Relaxed structures from a DFT study of the etch step *HfBr2 + HBr(g) → *HfBr2-Br + H (on 1 O) (HBr splitting its H-Br bond; once the site has reacted with 2 HBr) on bare amorphous HfO2

They can include metastable forms and reference structures, such as a clean host or a free molecule. Learned potentials proposed many of the starting structures, and made any amorphous part.

A slab (Br2H8Hf28O59), relaxed in r2SCAN+rVV10 with the first 49 atoms held:
97
Lattice="11.0452 0 0 -0.3012 10.8186 0 0 0 27.5" pbc="T T F"
H 3.936 6.808 6
O 4.147 7.473 6.655
H 0.503 1.544 7.021
H 2.618 3.776 7.005
O 1.034 0.885 7.479
O 1.971 3.436 7.627
H 6.892 8.544 7.691
O 1.544 9.102 7.869
O 9.528 8.735 8.066
Hf 3.057 7.979 8.209
H 4.377 10.627 8.22
O 2.018 6.307 8.3
O 4.565 9.685 8.312
O 6.901 8.257 8.61
Hf -0.088 9.996 8.559
O 10.165 4.413 8.75
Hf 2.333 1.742 8.914
O 4.261 1.958 8.916
Hf 1.026 4.792 8.981
H 6.879 6.044 8.958
O 9.872 0.572 9.287
O 6.962 5.309 9.578
O 7.571 2.533 9.751
Hf 8.725 8.243 9.782
O 1.72 0.124 9.932
Hf 5.617 9.168 10.042
O 1.548 3.061 10.13
Hf 8.717 4.309 10.109
O 3.958 7.954 10.117
Hf 5.618 2.347 10.356
O 9.403 6.454 10.389
O 10.53 9.066 10.431
O 5.564 0.263 10.567
Hf 8.797 1.012 10.78
O 7.66 9.826 10.836
O 0.983 5.385 10.872
O 5.046 4.194 10.951
O 6.887 7.56 10.973
O 9.74 2.813 11.215
Hf 6.206 5.764 11.69
O 1.466 8.172 11.661
Hf 0.733 10.249 11.7
Hf -0.152 6.857 11.828
Hf 0.517 3.438 11.92
O 7.726 4.499 11.956
O 4.279 2.079 12.061
O 6.846 1.814 12.203
Hf 3.387 7.977 12.179
O 5.192 9.052 12.168
O 9.941 0.175 12.286
O 0.992 1.491 12.369
O 4.146 6.145 12.357
O 2.825 10.224 12.498
Hf 5.145 0.301 12.635
Hf 3.971 3.953 12.717
O 10.354 5.122 12.687
O 9.481 8.055 12.847
Hf 7.362 8.713 12.77
O 2 4.156 13.153
O 6.804 6.864 13.426
O 5.702 4.417 13.644
O 6.662 10.443 13.578
Hf 7.391 3.108 13.668
O 0.454 9.884 13.751
Hf 10.72 1.031 14.012
O -0.074 3.133 14.133
O 2.978 8.227 14.231
O 0.579 6.771 14.28
O 8.75 1.672 14.398
O 4.479 0.325 14.516
O 3.743 2.884 14.484
O 8.353 4.704 14.644
Hf 10.273 5.117 14.678
Hf 10.148 8.555 14.775
Hf 2.339 10.266 14.8
O 8.007 8.721 14.853
Hf 1.892 3.249 14.997
O 1.523 1.252 15.084
O 6.247 2.398 15.185
Hf 7.381 6.526 15.326
Hf 7.649 10.797 15.277
O 3.172 5.132 15.48
Hf 2.262 6.903 15.487
O 9.687 10.463 15.456
O 9.43 6.779 15.67
Hf 5.016 3.999 15.799
O 0.999 8.763 15.98
O 0.578 4.462 16.19
Br 5.241 7.949 16.262
Hf 4.939 0.924 16.391
O 6.427 5.218 16.396
O 3.061 10.556 16.629
O 6.733 0.162 16.761
H 1.032 8.969 16.925
H 0.829 4.97 16.991
O 4.399 2.693 17.122
Br 1.889 6.696 18.068

A slab (Br3H9Hf28O59), relaxed in r2SCAN+rVV10 with the first 49 atoms held:
99
Lattice="11.0452 0 0 -0.3012 10.8186 0 0 0 27.5" pbc="T T F"
H 3.936 6.808 6
O 4.147 7.473 6.655
H 0.503 1.544 7.021
H 2.618 3.776 7.005
O 1.034 0.885 7.479
O 1.971 3.436 7.627
H 6.892 8.544 7.691
O 1.544 9.102 7.869
O 9.528 8.735 8.066
Hf 3.057 7.979 8.209
H 4.377 10.627 8.22
O 2.018 6.307 8.3
O 4.565 9.685 8.312
O 6.901 8.257 8.61
Hf -0.088 9.996 8.559
O 10.165 4.413 8.75
Hf 2.333 1.742 8.914
O 4.261 1.958 8.916
Hf 1.026 4.792 8.981
H 6.879 6.044 8.958
O 9.872 0.572 9.287
O 6.962 5.309 9.578
O 7.571 2.533 9.751
Hf 8.725 8.243 9.782
O 1.72 0.124 9.932
Hf 5.617 9.168 10.042
O 1.548 3.061 10.13
Hf 8.717 4.309 10.109
O 3.958 7.954 10.117
Hf 5.618 2.347 10.356
O 9.403 6.454 10.389
O 10.53 9.066 10.431
O 5.564 0.263 10.567
Hf 8.797 1.012 10.78
O 7.66 9.826 10.836
O 0.983 5.385 10.872
O 5.046 4.194 10.951
O 6.887 7.56 10.973
O 9.74 2.813 11.215
Hf 6.206 5.764 11.69
O 1.466 8.172 11.661
Hf 0.733 10.249 11.7
Hf -0.152 6.857 11.828
Hf 0.517 3.438 11.92
O 7.726 4.499 11.956
O 4.279 2.079 12.061
O 6.846 1.814 12.203
Hf 3.387 7.977 12.179
O 5.192 9.052 12.168
O 9.954 0.176 12.279
O 4.144 6.146 12.349
O 1.001 1.494 12.369
O 2.832 10.221 12.515
Hf 5.141 0.306 12.652
Hf 3.965 3.959 12.708
O 10.342 5.114 12.676
O 9.472 8.052 12.837
Hf 7.357 8.712 12.766
O 1.994 4.167 13.153
O 6.78 6.87 13.439
O 5.7 4.412 13.634
O 6.666 10.447 13.559
Hf 7.392 3.109 13.663
O 0.456 9.88 13.745
Hf 10.732 1.035 14.008
O -0.065 3.137 14.14
O 0.567 6.771 14.241
O 3.001 8.203 14.246
O 8.768 1.687 14.375
O 3.741 2.886 14.46
O 4.5 0.314 14.555
O 8.346 4.712 14.647
Hf 10.268 5.116 14.664
Hf 10.139 8.558 14.765
O 8.005 8.727 14.844
Hf 2.342 10.257 14.786
Hf 1.902 3.252 14.996
O 1.533 1.253 15.08
O 6.269 2.395 15.19
Hf 7.659 10.815 15.249
Hf 7.381 6.529 15.329
O 9.692 10.469 15.444
O 3.182 5.131 15.473
Hf 2.233 6.882 15.471
O 9.432 6.781 15.665
Hf 5.025 3.955 15.782
O 0.976 8.731 15.965
O 0.593 4.501 16.176
O 6.395 5.228 16.377
Br 5.283 7.989 16.379
Hf 4.92 0.851 16.484
O 3.017 10.492 16.62
O 6.777 0.166 16.739
H 1.024 8.959 16.904
H 0.831 4.988 16.993
O 4.358 2.652 17.097
Br 1.928 6.714 18.069
H 4.938 9.399 18.592
Br 4.692 10.599 19.347

A slab (Br3H9Hf28O59), relaxed in r2SCAN+rVV10 with the first 49 atoms held:
99
Lattice="11.0452 0 0 -0.3012 10.8186 0 0 0 27.5" pbc="T T F"
H 3.936 6.808 6
O 4.147 7.473 6.655
H 0.503 1.544 7.021
H 2.618 3.776 7.005
O 1.034 0.885 7.479
O 1.971 3.436 7.627
H 6.892 8.544 7.691
O 1.544 9.102 7.869
O 9.528 8.735 8.066
Hf 3.057 7.979 8.209
H 4.377 10.627 8.22
O 2.018 6.307 8.3
O 4.565 9.685 8.312
O 6.901 8.257 8.61
Hf -0.088 9.996 8.559
O 10.165 4.413 8.75
Hf 2.333 1.742 8.914
O 4.261 1.958 8.916
Hf 1.026 4.792 8.981
H 6.879 6.044 8.958
O 9.872 0.572 9.287
O 6.962 5.309 9.578
O 7.571 2.533 9.751
Hf 8.725 8.243 9.782
O 1.72 0.124 9.932
Hf 5.617 9.168 10.042
O 1.548 3.061 10.13
Hf 8.717 4.309 10.109
O 3.958 7.954 10.117
Hf 5.618 2.347 10.356
O 9.403 6.454 10.389
O 10.53 9.066 10.431
O 5.564 0.263 10.567
Hf 8.797 1.012 10.78
O 7.66 9.826 10.836
O 0.983 5.385 10.872
O 5.046 4.194 10.951
O 6.887 7.56 10.973
O 9.74 2.813 11.215
Hf 6.206 5.764 11.69
O 1.466 8.172 11.661
Hf 0.733 10.249 11.7
Hf -0.152 6.857 11.828
Hf 0.517 3.438 11.92
O 7.726 4.499 11.956
O 4.279 2.079 12.061
O 6.846 1.814 12.203
Hf 3.387 7.977 12.179
O 5.192 9.052 12.168
O 9.951 0.175 12.281
O 0.999 1.493 12.37
O 4.145 6.146 12.353
O 2.829 10.226 12.513
Hf 5.139 0.305 12.651
Hf 3.965 3.958 12.708
O 10.346 5.117 12.681
O 9.478 8.054 12.839
Hf 7.358 8.713 12.767
O 1.995 4.167 13.152
O 6.796 6.864 13.429
O 5.7 4.413 13.637
O 6.662 10.447 13.566
Hf 7.393 3.107 13.664
O 0.456 9.882 13.748
Hf 10.729 1.034 14.009
O -0.068 3.136 14.138
O 2.985 8.212 14.237
O 0.572 6.768 14.26
O 8.763 1.681 14.382
O 3.74 2.884 14.459
O 4.497 0.307 14.556
O 8.349 4.705 14.647
Hf 10.268 5.116 14.67
Hf 10.14 8.555 14.767
O 8.008 8.727 14.843
Hf 2.337 10.26 14.794
Hf 1.899 3.252 14.995
O 1.529 1.252 15.084
O 6.264 2.389 15.187
Hf 7.374 6.526 15.327
Hf 7.656 10.811 15.259
O 9.69 10.467 15.45
O 3.173 5.126 15.479
Hf 2.248 6.889 15.476
O 9.426 6.78 15.667
Hf 5.025 3.961 15.778
O 0.983 8.741 15.97
O 0.583 4.481 16.185
Br 5.271 7.973 16.294
O 6.406 5.215 16.385
Hf 4.929 0.859 16.473
O 3.015 10.509 16.637
O 6.785 0.182 16.766
H 1.025 8.959 16.911
H 0.829 4.98 16.991
O 4.365 2.659 17.093
Br 1.912 6.707 18.072
Br 4.727 -0.001 19.339
H 5.948 0.485 19.888

A slab (Br3H9Hf28O59), relaxed in r2SCAN+rVV10 with the first 49 atoms held:
99
Lattice="11.0452 0 0 -0.3012 10.8186 0 0 0 27.5" pbc="T T F"
H 3.936 6.808 6
O 4.147 7.473 6.655
H 0.503 1.544 7.021
H 2.618 3.776 7.005
O 1.034 0.885 7.479
O 1.971 3.436 7.627
H 6.892 8.544 7.691
O 1.544 9.102 7.869
O 9.528 8.735 8.066
Hf 3.057 7.979 8.209
H 4.377 10.627 8.22
O 2.018 6.307 8.3
O 4.565 9.685 8.312
O 6.901 8.257 8.61
Hf -0.088 9.996 8.559
O 10.165 4.413 8.75
Hf 2.333 1.742 8.914
O 4.261 1.958 8.916
Hf 1.026 4.792 8.981
H 6.879 6.044 8.958
O 9.872 0.572 9.287
O 6.962 5.309 9.578
O 7.571 2.533 9.751
Hf 8.725 8.243 9.782
O 1.72 0.124 9.932
Hf 5.617 9.168 10.042
O 1.548 3.061 10.13
Hf 8.717 4.309 10.109
O 3.958 7.954 10.117
Hf 5.618 2.347 10.356
O 9.403 6.454 10.389
O 10.53 9.066 10.431
O 5.564 0.263 10.567
Hf 8.797 1.012 10.78
O 7.66 9.826 10.836
O 0.983 5.385 10.872
O 5.046 4.194 10.951
O 6.887 7.56 10.973
O 9.74 2.813 11.215
Hf 6.206 5.764 11.69
O 1.466 8.172 11.661
Hf 0.733 10.249 11.7
Hf -0.152 6.857 11.828
Hf 0.517 3.438 11.92
O 7.726 4.499 11.956
O 4.279 2.079 12.061
O 6.846 1.814 12.203
Hf 3.387 7.977 12.179
O 5.192 9.052 12.168
O 9.933 0.177 12.285
O 0.992 1.484 12.364
O 4.156 6.14 12.366
O 2.827 10.24 12.488
Hf 5.147 0.297 12.635
O 10.311 5.099 12.649
Hf 3.967 3.951 12.71
O 9.484 8.077 12.823
Hf 7.358 8.693 12.776
O 2.003 4.145 13.143
O 6.822 6.864 13.475
O 6.66 10.434 13.592
Hf 7.394 3.109 13.676
O 5.688 4.405 13.683
O 0.453 9.89 13.739
Hf 10.703 1.026 14
O -0.087 3.113 14.089
O 0.633 6.712 14.199
O 2.904 8.246 14.175
O 8.73 1.67 14.415
O 4.478 0.297 14.523
O 3.726 2.845 14.471
Hf 10.266 5.096 14.631
O 8.307 4.713 14.737
Hf 10.168 8.572 14.748
O 7.996 8.706 14.846
Hf 2.324 10.244 14.778
Hf 1.857 3.229 14.981
O 1.504 1.236 15.083
O 6.238 2.387 15.2
Hf 7.642 10.769 15.293
Hf 7.48 6.605 15.435
O 9.682 10.458 15.437
O 3.117 5.043 15.494
O 9.515 6.778 15.507
Hf 2.293 6.878 15.475
Hf 4.951 3.911 15.767
O 0.995 8.726 15.948
O 0.517 4.401 16.161
Br 4.923 7.707 16.194
Hf 4.902 0.855 16.403
O 6.445 5.124 16.585
O 3.032 10.51 16.626
O 6.675 0.07 16.743
H 0.991 8.911 16.899
H 0.764 4.934 16.95
O 4.354 2.655 17.107
H 6.355 5.518 17.468
Br 7.905 7.565 17.904
Br 1.763 6.629 18.029

A slab (Br3H9Hf28O59), relaxed in r2SCAN+rVV10 with the first 49 atoms held:
99
Lattice="11.0452 0 0 -0.3012 10.8186 0 0 0 27.5" pbc="T T F"
H 3.936 6.808 6
O 4.147 7.473 6.655
H 0.503 1.544 7.021
H 2.618 3.776 7.005
O 1.034 0.885 7.479
O 1.971 3.436 7.627
H 6.892 8.544 7.691
O 1.544 9.102 7.869
O 9.528 8.735 8.066
Hf 3.057 7.979 8.209
H 4.377 10.627 8.22
O 2.018 6.307 8.3
O 4.565 9.685 8.312
O 6.901 8.257 8.61
Hf -0.088 9.996 8.559
O 10.165 4.413 8.75
Hf 2.333 1.742 8.914
O 4.261 1.958 8.916
Hf 1.026 4.792 8.981
H 6.879 6.044 8.958
O 9.872 0.572 9.287
O 6.962 5.309 9.578
O 7.571 2.533 9.751
Hf 8.725 8.243 9.782
O 1.72 0.124 9.932
Hf 5.617 9.168 10.042
O 1.548 3.061 10.13
Hf 8.717 4.309 10.109
O 3.958 7.954 10.117
Hf 5.618 2.347 10.356
O 9.403 6.454 10.389
O 10.53 9.066 10.431
O 5.564 0.263 10.567
Hf 8.797 1.012 10.78
O 7.66 9.826 10.836
O 0.983 5.385 10.872
O 5.046 4.194 10.951
O 6.887 7.56 10.973
O 9.74 2.813 11.215
Hf 6.206 5.764 11.69
O 1.466 8.172 11.661
Hf 0.733 10.249 11.7
Hf -0.152 6.857 11.828
Hf 0.517 3.438 11.92
O 7.726 4.499 11.956
O 4.279 2.079 12.061
O 6.846 1.814 12.203
Hf 3.387 7.977 12.179
O 5.192 9.052 12.168
O 9.955 0.181 12.287
O 4.132 6.145 12.324
O 0.998 1.499 12.382
O 2.833 10.196 12.534
Hf 5.143 0.31 12.65
O 10.292 5.068 12.628
Hf 3.936 3.973 12.677
O 9.451 8.066 12.782
Hf 7.344 8.71 12.755
O 1.961 4.159 13.168
O 6.75 6.901 13.488
O 5.687 4.405 13.582
O 6.643 10.449 13.583
Hf 7.385 3.12 13.67
O 0.47 9.886 13.742
Hf 10.726 1.037 14.022
O 0.54 6.79 14.032
O -0.064 3.131 14.216
O 3.075 8.156 14.303
O 8.739 1.67 14.394
O 3.742 2.872 14.396
O 4.475 0.335 14.548
Hf 10.256 5.103 14.599
O 8.329 4.714 14.742
Hf 10.135 8.571 14.712
O 8.011 8.732 14.774
Hf 2.347 10.226 14.79
Hf 1.946 3.229 15.019
O 1.549 1.236 15.089
O 6.261 2.495 15.233
O 3.232 5.164 15.293
Hf 7.652 10.78 15.272
Hf 7.469 6.612 15.403
Hf 2.133 6.806 15.362
O 9.7 10.465 15.436
O 9.553 6.784 15.585
Hf 4.99 4.043 15.703
O 0.942 8.652 15.927
O 0.73 4.756 16.078
O 6.121 5.538 16.259
Hf 4.833 0.939 16.462
O 3.026 10.477 16.62
O 6.654 0.184 16.655
H 0.989 8.826 16.878
O 4.135 2.757 16.972
H 0.854 5.078 16.989
Br 7.369 8.043 17.67
Br 2.386 6.831 17.94
H 5.749 9.921 18.787
Br 5.173 0.097 19.352
